Relaxed point defects in SiGeHf2O8 (P-1)

Each is one defect in a periodic cell, named by the atoms that it adds and removes. Nearby atoms may have rearranged, and its site needn't be the most stable one. Unless it was free, the lattice is the bulk crystal's, which may come from another functional.

One interstitial Ag atom (AgGe8Hf16O64Si8, charge +1), loosely relaxed in r2SCAN:
97
Lattice="3.666 -5.6918 -6.7734 -3.6747 5.6899 -6.7765 8.8093 5.6899 -6.7686" pbc="T T T"
Hf 8.244 4.251 -17.765
O 6.584 3.39 -16.467
O 7.293 7.264 -16.319
Ge 5.076 4.261 -16.096
O 5.015 6.032 -15.887
O 8.748 4.938 -15.804
O 8.212 2.604 -14.653
O 4.528 3.557 -14.557
Hf 6.49 7.072 -14.451
Hf 9.96 1.432 -14.374
Si 8.202 4.235 -14.4
Hf 3.687 1.413 -14.281
O 6.74 4.968 -14.14
O 5.962 1.217 -13.993
Si 3.616 7.589 -13.458
O 4.756 6.355 -13.408
O 8.339 0.644 -12.962
O 9.013 4.418 -12.972
O 5.396 10.16 -12.956
O 2.127 0.687 -12.915
O 2.763 4.474 -12.934
Si 6.9 1.395 -12.66
Hf 5.093 4.172 -12.741
Si 0.641 1.397 -12.649
O 6.858 7.919 -12.594
O 10.498 2.147 -12.505
O 4.254 2.212 -12.457
O 0.514 3.022 -12.364
O 6.795 3.019 -12.355
O 3.177 8.727 -12.39
O 3.899 -0.359 -11.369
O 10.114 -0.381 -11.366
O 6.449 5.422 -11.409
Ag 4.096 6.338 -11.387
O 6.338 0.654 -11.303
O 0.13 0.676 -11.246
Hf 5.629 -1.536 -11.014
Ge 9.976 1.348 -11.006
Ge 3.707 1.361 -10.994
Hf 1.832 4.25 -10.985
Hf 8.169 4.247 -11.028
Ge 6.667 7.178 -11.006
O 1.657 -1.588 -10.851
O 2.109 6.358 -10.904
O 7.81 -1.641 -10.82
O 4.114 4.105 -10.798
O 2.209 2.212 -10.611
O 8.464 2.219 -10.644
O 5.114 8.026 -10.559
O 4.049 -2.257 -9.682
O 0.335 3.434 -9.65
O 6.572 3.459 -9.713
Hf 6.832 1.378 -9.49
O 4.673 1.601 -9.528
Ge -1.192 4.28 -9.365
O 7.368 7.223 -9.395
Ge 2.53 -1.426 -9.315
Hf 0.673 1.408 -9.303
Ge 5.043 4.259 -9.276
O 0.867 7.386 -9.293
O 8.721 4.976 -9.071
Hf 3.028 7.075 -9.082
O 6.151 -0.739 -9.04
O 2.435 0.308 -8.983
O 2.46 4.917 -8.933
O -1.309 5.973 -8.854
O 4.909 6.002 -8.901
O 5.673 -3.041 -7.887
O 2.009 2.587 -7.903
O -1.723 3.481 -7.866
O 1.971 -2.211 -7.823
O 8.203 2.749 -7.817
O 4.556 3.471 -7.782
Si 5.629 -1.401 -7.593
Hf 3.766 1.42 -7.6
Si 1.906 4.207 -7.561
Si 8.23 4.482 -7.591
O 6.066 1.33 -7.534
O -0.191 1.219 -7.351
O 3.507 -4.563 -7.295
O 4.161 -0.665 -7.301
O 0.454 4.983 -7.283
O 6.705 5.044 -7.314
O 2.088 0.618 -6.254
O 2.786 4.394 -6.178
Hf -1.149 4.257 -5.982
Hf 2.46 -1.452 -5.931
Si 0.68 1.41 -5.941
Hf 5.04 4.225 -5.918
O 4.269 2.162 -5.755
O 0.583 3.029 -5.625
O 3.671 -0.402 -4.488
O 0.016 0.778 -4.532
Ge 3.945 1.357 -4.191
O 1.502 -1.612 -4.06
O 2.296 2.127 -3.885
Hf 0.719 1.436 -2.487

One interstitial Ag atom (AgGe8Hf16O64Si8, charge +3), loosely relaxed in r2SCAN:
97
Lattice="3.666 -5.6918 -6.7734 -3.6747 5.6899 -6.7765 8.8093 5.6899 -6.7686" pbc="T T T"
Hf 8.127 4.252 -17.72
O 6.565 3.519 -16.433
O 7.273 7.35 -16.281
Ge 5.028 4.32 -16.08
O 8.706 4.985 -15.787
O 4.981 6.054 -15.697
O 8.211 2.672 -14.673
O 4.546 3.504 -14.586
Hf 3.848 1.326 -14.522
Hf 9.955 1.453 -14.431
Si 8.167 4.308 -14.378
Hf 6.352 7.162 -14.38
O 5.976 1.298 -14.08
O 6.718 5.068 -14.072
O 1.987 0.421 -13.198
O 8.274 0.69 -12.966
O 9.039 4.46 -12.982
O 2.852 4.661 -12.994
O 5.161 10.379 -13.029
O 4.726 6.454 -12.944
Si 0.36 0.755 -12.834
Si 6.856 1.48 -12.687
Hf 5.093 4.378 -12.735
Si 3.238 7.152 -12.643
O 10.466 2.149 -12.536
O 4.139 2.204 -12.548
O 0.237 2.637 -12.452
Ag 2.145 2.552 -12.517
O 6.849 7.922 -12.519
O 6.75 3.101 -12.373
O 3.126 8.776 -12.354
O 10.076 -0.3 -11.353
O 6.439 5.395 -11.358
O 3.852 -0.346 -11.342
O 6.129 0.861 -11.29
O 0.133 0.562 -11.201
O 2.749 6.457 -11.195
Hf 8.173 4.269 -11.051
Hf 5.622 -1.474 -11
Ge 9.978 1.432 -10.986
Ge 6.311 7.13 -11.024
O 1.561 -1.608 -10.865
Ge 4.105 1.349 -10.936
O 7.773 -1.506 -10.808
O 4.186 4.12 -10.803
Hf 2.057 4.519 -10.74
O 2.407 2.232 -10.586
O 8.429 2.214 -10.646
O 4.804 7.951 -10.604
O 4.025 -2.233 -9.664
O 0.415 3.492 -9.694
O 6.608 3.501 -9.637
O 1.048 7.254 -9.545
O 7.248 7.308 -9.534
Ge 2.473 -1.416 -9.349
Hf 0.654 1.412 -9.276
O 4.754 1.613 -9.348
Ge -1.181 4.233 -9.349
Ge 5.089 4.32 -9.257
Hf 6.921 1.493 -9.21
Hf 3.246 7.222 -9.233
O 6.155 -0.637 -9.068
O 8.71 4.952 -9.101
O -1.228 6.002 -9.06
O 4.951 6.067 -8.974
O 2.407 0.322 -8.942
O 2.544 5.036 -8.9
O 2.04 2.639 -7.938
O 8.267 2.676 -7.898
O 5.717 -2.932 -7.813
O 1.947 -2.192 -7.841
O -1.698 3.526 -7.806
O 4.502 3.529 -7.779
Si 8.068 4.3 -7.721
Si 5.654 -1.22 -7.631
O 3.338 -4.534 -7.492
Hf 3.751 1.449 -7.536
Si 1.973 4.24 -7.542
O 6.602 5.009 -7.403
O 4.148 -0.675 -7.273
O -0.174 1.263 -7.34
O 6.063 1.26 -7.279
O 0.51 4.991 -7.312
O 2.149 0.678 -6.167
O 2.786 4.447 -6.138
Hf 2.47 -1.479 -5.979
Si 0.67 1.391 -5.926
Hf -1.078 4.171 -5.933
Hf 5.049 4.284 -5.913
O 4.281 2.205 -5.685
O 0.635 3.02 -5.604
O 3.934 -0.372 -4.626
O 0.121 0.712 -4.518
Ge 3.71 1.356 -4.246
O 1.576 -1.627 -4.086
O 2.254 2.237 -3.768
Hf 0.588 1.401 -2.589

One interstitial Ag atom (AgGe8Hf16O64Si8, charge -1), loosely relaxed in r2SCAN:
97
Lattice="3.666 -5.6918 -6.7734 -3.6747 5.6899 -6.7765 8.8093 5.6899 -6.7686" pbc="T T T"
Hf 8.191 4.263 -17.814
O 6.56 3.515 -16.493
O 7.235 7.271 -16.233
Ge 5.02 4.29 -16.11
O 8.701 5.031 -15.83
O 4.944 6.001 -15.716
O 8.2 2.785 -14.643
O 4.537 3.435 -14.638
Hf 3.695 1.372 -14.438
Hf 9.926 1.559 -14.351
Si 8.182 4.395 -14.387
Hf 6.314 7.108 -14.34
O 6.675 5.014 -14.158
O 6.054 1.199 -14.071
O 2.051 0.639 -13.047
O 2.754 4.402 -13.032
O 9.053 4.496 -12.984
O 4.644 6.363 -13.019
O 5.324 10.157 -12.993
O 8.37 0.684 -12.803
Hf 5.056 4.064 -12.785
Si 3.182 7.145 -12.755
Si 0.607 1.389 -12.703
O 4.302 1.996 -12.655
Si 6.88 1.362 -12.642
O 10.517 2.231 -12.496
O 6.831 7.946 -12.493
O 0.533 3.025 -12.409
O 6.784 2.988 -12.368
O 3.14 8.759 -12.404
O 6.686 5.375 -11.653
O 10.121 -0.341 -11.397
O 2.601 6.466 -11.352
O 3.826 -0.265 -11.308
O 0.016 0.718 -11.3
O 6.309 0.687 -11.242
Hf 1.893 4.108 -11.056
Hf 5.566 -1.417 -11.039
Ge 10.045 1.385 -11.01
Ge 3.794 1.562 -10.987
O 3.934 3.511 -11.023
Hf 8.216 4.197 -11.028
Ge 6.425 7.078 -11.004
O 7.769 -1.575 -10.832
O 1.571 -1.509 -10.84
O 2.091 2.045 -10.676
Ag 4.497 5.612 -10.715
O 8.522 2.17 -10.63
O 4.905 8.02 -10.537
O 3.991 -2.24 -9.702
O 6.727 3.34 -9.723
O 0.302 3.42 -9.704
O 1.004 7.27 -9.492
O 4.685 1.491 -9.435
O 7.26 7.211 -9.444
Ge 2.51 -1.35 -9.34
Hf 0.617 1.404 -9.283
Hf 6.882 1.398 -9.301
Ge -1.218 4.239 -9.331
O 2.406 4.961 -9.11
Hf 3.167 7.256 -9.12
O 6.139 -0.778 -9.049
Ge 5.432 4.427 -8.988
O 8.763 4.944 -9.048
O -1.284 5.984 -9.013
O 2.359 0.338 -8.858
O 4.755 6.245 -8.409
O 5.65 -3.083 -7.953
O 2.024 2.655 -7.953
O 1.957 -2.161 -7.851
O 8.291 2.62 -7.904
O -1.701 3.497 -7.801
O 4.603 3.453 -7.722
Si 1.943 4.287 -7.669
Si 5.575 -1.449 -7.648
Hf 3.765 1.456 -7.595
Si 8.222 4.249 -7.646
O 6.696 4.954 -7.474
O 6.026 1.242 -7.367
O 3.43 -4.463 -7.333
O 4.124 -0.692 -7.342
O -0.207 1.227 -7.29
O 0.461 4.996 -7.341
O 2.123 0.708 -6.185
O 2.771 4.463 -6.232
Hf 2.49 -1.407 -5.965
Si 0.66 1.437 -5.888
Hf -1.162 4.291 -5.934
Hf 5.031 4.256 -5.89
O 4.279 2.19 -5.703
O 0.56 3.071 -5.605
O 3.851 -0.355 -4.606
O 0.139 0.767 -4.466
Ge 3.753 1.377 -4.225
O 1.565 -1.589 -4.082
O 2.245 2.237 -3.846
Hf 0.632 1.422 -2.501

One interstitial Ag atom (AgGe8Hf16O64Si8, charge -3), loosely relaxed in r2SCAN:
97
Lattice="3.666 -5.6918 -6.7734 -3.6747 5.6899 -6.7765 8.8093 5.6899 -6.7686" pbc="T T T"
Hf 8.186 4.164 -17.825
O 6.576 3.432 -16.501
O 7.259 7.282 -16.278
Ge 5.073 4.298 -16.169
O 8.673 4.945 -15.892
O 4.97 6.022 -15.775
O 8.266 2.646 -14.739
O 4.514 3.562 -14.688
Si 8.186 4.281 -14.461
Hf 9.991 1.433 -14.376
Hf 3.721 1.475 -14.396
Hf 6.301 7.076 -14.435
O 6.702 4.983 -14.154
O 6.059 1.247 -14.092
O 2.046 0.684 -13.124
O 2.75 4.474 -13.002
O 9.002 4.457 -13.025
O 4.669 6.351 -13.031
O 5.35 10.069 -13.01
O 8.352 0.709 -12.947
Si 0.592 1.433 -12.789
Hf 5.056 4.284 -12.781
Si 6.885 1.437 -12.669
O 4.247 2.378 -12.72
Si 3.24 7.103 -12.639
O 6.874 7.717 -12.648
O 10.501 2.181 -12.497
O 0.543 3.038 -12.412
O 6.797 3.073 -12.386
O 3.122 8.744 -12.375
O 4.064 -0.576 -11.782
O 0.001 0.711 -11.416
O 6.409 5.428 -11.352
O 10.072 -0.343 -11.331
O 2.653 6.408 -11.262
O 6.319 0.809 -11.237
Hf 5.589 -1.515 -11.044
Ge 9.993 1.403 -10.998
Ge 4.085 1.53 -11.004
Hf 1.923 4.261 -11.037
Hf 8.121 4.268 -11.046
Ge 6.373 7.244 -10.998
O 1.449 -2.174 -10.929
O 7.788 -1.536 -10.864
O 4.163 4.117 -10.859
Ag 2.092 0.21 -10.846
O 4.688 7.766 -10.69
O 8.474 2.243 -10.621
O 2.164 2.461 -10.383
O 4.07 -2.365 -9.757
O 6.586 3.499 -9.674
O 0.252 3.605 -9.691
O 1.014 7.266 -9.499
O 7.247 7.128 -9.438
Ge -1.311 4.309 -9.343
Ge 5.046 4.303 -9.329
Hf 3.197 7.101 -9.293
Ge 2.604 -1.368 -9.22
Hf 6.853 1.448 -9.197
O 4.818 1.642 -9.211
O 6.115 -0.702 -9.059
Hf 0.638 1.656 -9.129
O 2.5 5.034 -9.056
O 8.756 4.889 -9.028
O -1.319 6.029 -9.006
O 4.94 6.016 -8.892
O 2.189 0.603 -8.433
O 5.669 -3.024 -7.938
O 8.232 2.614 -7.935
O -1.694 3.438 -7.854
O 2.003 -2.271 -7.767
O 1.941 2.817 -7.816
O 4.517 3.592 -7.792
Si 5.597 -1.391 -7.641
Hf 3.704 1.531 -7.558
Si 8.165 4.243 -7.623
Si 1.941 4.428 -7.612
O 3.42 -4.454 -7.389
O 4.107 -0.694 -7.384
O 0.442 5.069 -7.439
O -0.211 1.15 -7.316
O 6.723 5.009 -7.309
O 6.061 1.218 -7.235
O 2.801 4.542 -6.204
Hf 2.486 -1.444 -5.96
O 2.11 0.638 -6.024
Hf -1.11 4.067 -5.984
Si 0.616 1.28 -5.892
Hf 5.055 4.282 -5.943
O 4.266 2.252 -5.693
O 0.557 2.882 -5.63
O 3.878 -0.33 -4.653
O 0.053 0.652 -4.468
Ge 3.77 1.377 -4.236
O 1.513 -1.582 -4.109
O 2.263 2.176 -3.845
Hf 0.624 1.419 -2.531

One interstitial Ag atom (AgGe8Hf16O64Si8, charge -2, atomic moments summing to 0.9 μB), loosely relaxed in r2SCAN:
97
Lattice="3.666 -5.6918 -6.7734 -3.6747 5.6899 -6.7765 8.8093 5.6899 -6.7686" pbc="T T T"
Hf 8.178 4.281 -17.811
O 6.523 3.563 -16.478
O 7.239 7.268 -16.227
Ge 4.978 4.3 -16.092
O 8.722 5.044 -15.822
O 4.933 6.011 -15.717
O 8.194 2.796 -14.613
O 4.538 3.433 -14.618
Hf 3.704 1.373 -14.437
Hf 9.941 1.567 -14.365
Si 8.189 4.406 -14.387
Hf 6.311 7.12 -14.323
O 6.681 5.022 -14.19
O 6.052 1.173 -14.092
O 4.638 6.36 -13.065
O 2.059 0.641 -13.039
O 2.751 4.402 -13.025
O 9.073 4.51 -12.995
O 5.324 10.166 -12.997
O 8.36 0.641 -12.82
Hf 5.107 4.053 -12.765
Si 3.186 7.136 -12.766
Si 6.873 1.307 -12.66
Si 0.617 1.395 -12.696
O 4.314 1.982 -12.654
O 10.51 2.236 -12.499
O 6.822 7.962 -12.498
O 6.798 2.923 -12.39
O 0.538 3.032 -12.407
O 3.141 8.75 -12.409
O 6.719 5.226 -11.743
O 10.112 -0.331 -11.409
O 2.594 6.458 -11.369
O 3.831 -0.26 -11.313
O 0.018 0.743 -11.293
O 6.303 0.664 -11.242
Hf 1.911 4.116 -11.06
Hf 5.555 -1.422 -11.037
Ge 10.058 1.39 -11.007
Ge 3.799 1.568 -10.988
O 3.955 3.515 -11.024
Hf 8.217 4.168 -11.045
Ge 6.37 7.055 -10.986
O 7.752 -1.579 -10.832
O 1.571 -1.482 -10.848
O 2.099 2.052 -10.672
Ag 4.498 5.632 -10.732
O 8.521 2.144 -10.636
O 4.839 8.144 -10.414
O 3.996 -2.223 -9.695
O 6.721 3.322 -9.736
O 0.312 3.424 -9.703
O 1.008 7.273 -9.493
O 4.683 1.487 -9.434
O 7.293 7.255 -9.414
Ge 2.5 -1.352 -9.345
Hf 0.62 1.41 -9.278
Hf 6.881 1.396 -9.304
Ge -1.211 4.244 -9.335
O 2.414 4.949 -9.117
O 8.755 4.95 -9.051
Hf 3.186 7.311 -9.14
O 6.147 -0.788 -9.04
Ge 5.414 4.403 -8.992
O -1.281 5.987 -9.012
O 2.365 0.339 -8.86
O 4.763 6.269 -8.431
O 2.027 2.652 -7.954
O 5.65 -3.085 -7.949
O 8.289 2.63 -7.91
O 1.964 -2.147 -7.845
O -1.702 3.506 -7.81
O 4.599 3.438 -7.699
Si 1.944 4.287 -7.676
Si 5.576 -1.453 -7.637
Hf 3.765 1.451 -7.591
Si 8.221 4.257 -7.648
O 6.693 4.955 -7.477
O 6.018 1.242 -7.372
O 3.441 -4.465 -7.319
O 4.129 -0.688 -7.333
O -0.204 1.241 -7.286
O 0.461 4.991 -7.35
O 2.122 0.712 -6.18
O 2.761 4.458 -6.233
Hf 2.489 -1.406 -5.964
Si 0.652 1.432 -5.878
Hf 5.037 4.241 -5.881
Hf -1.17 4.279 -5.935
O 4.273 2.183 -5.696
O 0.557 3.068 -5.598
O 3.849 -0.357 -4.595
O 0.137 0.758 -4.462
Ge 3.75 1.375 -4.217
O 1.58 -1.597 -4.083
O 2.24 2.235 -3.843
Hf 0.616 1.429 -2.499

One interstitial Ag atom (AgGe8Hf16O64Si8, atomic moments summing to 0.9 μB), loosely relaxed in r2SCAN:
97
Lattice="3.666 -5.6918 -6.7734 -3.6747 5.6899 -6.7765 8.8093 5.6899 -6.7686" pbc="T T T"
Hf 8.194 4.249 -17.816
O 6.566 3.494 -16.493
O 7.239 7.275 -16.249
Ge 5.029 4.283 -16.111
O 8.697 5.005 -15.832
O 4.957 6.001 -15.74
O 8.21 2.739 -14.661
O 4.532 3.436 -14.643
Hf 3.691 1.376 -14.429
Si 8.175 4.358 -14.395
Hf 6.317 7.108 -14.371
Hf 9.955 1.545 -14.336
O 6.059 1.208 -14.072
O 6.68 5.009 -14.135
O 2.054 0.644 -13.055
O 2.756 4.399 -13.024
O 9.029 4.485 -12.984
O 4.644 6.351 -13.036
O 5.323 10.151 -12.994
O 8.372 0.687 -12.852
Hf 5.039 4.091 -12.806
Si 0.61 1.389 -12.696
Si 3.186 7.135 -12.746
Si 6.888 1.385 -12.645
O 4.287 2.027 -12.646
O 6.848 7.968 -12.553
O 10.519 2.222 -12.485
O 0.533 3.023 -12.4
O 6.782 3.016 -12.376
O 3.138 8.752 -12.393
O 6.599 5.429 -11.528
O 10.116 -0.342 -11.391
O 3.825 -0.258 -11.309
O 0.049 0.696 -11.292
O 2.599 6.46 -11.34
O 6.315 0.704 -11.248
Hf 1.901 4.128 -11.052
Hf 5.558 -1.414 -11.038
Ge 10.02 1.386 -11.002
Ge 3.815 1.561 -10.982
O 4.007 3.567 -10.997
Hf 8.204 4.218 -11.04
Ge 6.531 7.183 -11.024
O 1.583 -1.576 -10.839
O 7.759 -1.579 -10.819
O 2.128 2.081 -10.675
Ag 4.504 5.616 -10.679
O 8.499 2.19 -10.636
O 4.929 7.955 -10.592
O 3.994 -2.237 -9.697
O 0.311 3.422 -9.706
O 6.681 3.359 -9.736
O 0.997 7.269 -9.489
O 4.688 1.504 -9.424
O 7.272 7.218 -9.427
Ge 2.507 -1.359 -9.332
Hf 0.623 1.406 -9.292
Hf 6.874 1.388 -9.294
Ge -1.21 4.247 -9.348
O 2.415 4.962 -9.093
O 8.748 4.954 -9.06
Hf 3.135 7.233 -9.136
O 6.138 -0.763 -9.043
O -1.281 5.991 -9.022
O 2.356 0.331 -8.871
Ge 5.436 4.373 -8.909
O 4.803 6.18 -8.51
O 5.649 -3.079 -7.952
O 2.023 2.647 -7.945
O 8.281 2.618 -7.925
O 1.953 -2.169 -7.84
O -1.719 3.516 -7.824
O 4.575 3.439 -7.684
Si 8.24 4.245 -7.654
Si 1.94 4.279 -7.657
Si 5.575 -1.445 -7.644
Hf 3.755 1.436 -7.581
O 6.696 4.936 -7.475
O 6.022 1.243 -7.357
O 3.424 -4.466 -7.325
O 4.122 -0.696 -7.334
O -0.203 1.236 -7.314
O 0.461 5.002 -7.342
O 2.113 0.698 -6.18
O 2.766 4.461 -6.221
Hf 2.491 -1.415 -5.958
Hf -1.155 4.306 -5.957
Si 0.656 1.45 -5.91
Hf 5.024 4.241 -5.851
O 4.272 2.179 -5.689
O 0.56 3.081 -5.613
O 3.848 -0.361 -4.596
O 0.086 0.794 -4.49
Ge 3.734 1.37 -4.215
O 1.55 -1.574 -4.087
O 2.227 2.234 -3.85
Hf 0.64 1.429 -2.496

One interstitial Ag atom (AgGe8Hf16O64Si8, charge +2, atomic moments summing to 0.9 μB), loosely relaxed in r2SCAN:
97
Lattice="3.666 -5.6918 -6.7734 -3.6747 5.6899 -6.7765 8.8093 5.6899 -6.7686" pbc="T T T"
Hf 8.135 4.26 -17.724
O 6.565 3.514 -16.44
O 7.275 7.35 -16.279
Ge 5.029 4.317 -16.082
O 8.703 4.983 -15.785
O 4.983 6.049 -15.695
O 8.21 2.669 -14.683
O 4.563 3.494 -14.588
Hf 3.831 1.357 -14.494
Hf 9.947 1.446 -14.432
Si 8.168 4.301 -14.376
Hf 6.353 7.161 -14.38
O 5.991 1.289 -14.09
O 6.716 5.061 -14.075
O 1.987 0.463 -13.196
O 8.268 0.664 -12.978
O 9.034 4.466 -12.983
O 2.858 4.638 -13.045
O 5.175 10.407 -13.021
O 4.726 6.442 -12.945
Si 0.359 0.839 -12.815
Si 6.853 1.46 -12.682
Hf 5.097 4.349 -12.733
O 10.374 2.153 -12.551
Si 3.242 7.15 -12.647
O 4.226 2.199 -12.519
Ag 2.14 2.593 -12.505
O 6.833 7.937 -12.522
O 6.776 3.088 -12.375
O 3.138 8.776 -12.349
O 10.08 -0.298 -11.35
O 6.449 5.394 -11.369
O 3.845 -0.32 -11.344
O 6.176 0.832 -11.276
O 0.143 0.574 -11.186
O 2.747 6.446 -11.205
Hf 8.181 4.266 -11.05
Hf 5.616 -1.448 -11.005
Ge 9.975 1.436 -10.983
Ge 6.314 7.128 -11.028
O 1.556 -1.599 -10.864
Ge 4.037 1.383 -10.916
O 7.779 -1.518 -10.811
O 4.187 4.134 -10.807
Hf 2.051 4.494 -10.742
O 8.433 2.22 -10.617
O 4.806 7.95 -10.604
O 2.417 2.251 -10.481
O 4.015 -2.22 -9.685
O 0.414 3.495 -9.673
O 6.602 3.498 -9.648
O 1.041 7.251 -9.537
O 7.251 7.311 -9.541
Ge 2.464 -1.422 -9.344
Hf 0.673 1.419 -9.27
O 4.765 1.596 -9.349
Ge -1.181 4.24 -9.348
Ge 5.085 4.313 -9.257
Hf 6.918 1.486 -9.216
Hf 3.236 7.215 -9.235
O 6.164 -0.635 -9.078
O 8.711 4.96 -9.099
O -1.225 6.007 -9.074
O 4.95 6.061 -8.98
O 2.402 0.305 -8.914
O 2.543 5.019 -8.9
O 5.736 -2.969 -7.947
O 2.034 2.631 -7.894
O 8.277 2.687 -7.888
O 1.936 -2.204 -7.845
O -1.701 3.536 -7.804
O 4.503 3.522 -7.779
Si 5.65 -1.291 -7.675
Si 8.087 4.314 -7.707
O 3.33 -4.527 -7.494
Hf 3.763 1.431 -7.531
Si 1.961 4.238 -7.537
O 6.608 5.003 -7.404
O 4.159 -0.703 -7.29
O -0.175 1.265 -7.333
O 6.067 1.284 -7.281
O 0.503 5.001 -7.31
O 2.155 0.673 -6.165
O 2.783 4.444 -6.138
Hf 2.474 -1.512 -5.977
Si 0.682 1.402 -5.923
Hf -1.093 4.199 -5.933
Hf 5.05 4.277 -5.915
O 3.84 -3.042 -5.67
O 4.293 2.194 -5.683
O 0.61 3.036 -5.607
O 3.933 -0.377 -4.623
O 0.127 0.72 -4.517
Ge 3.707 1.351 -4.241
O 1.576 -1.636 -4.081
O 2.243 2.242 -3.825
Hf 0.609 1.424 -2.579
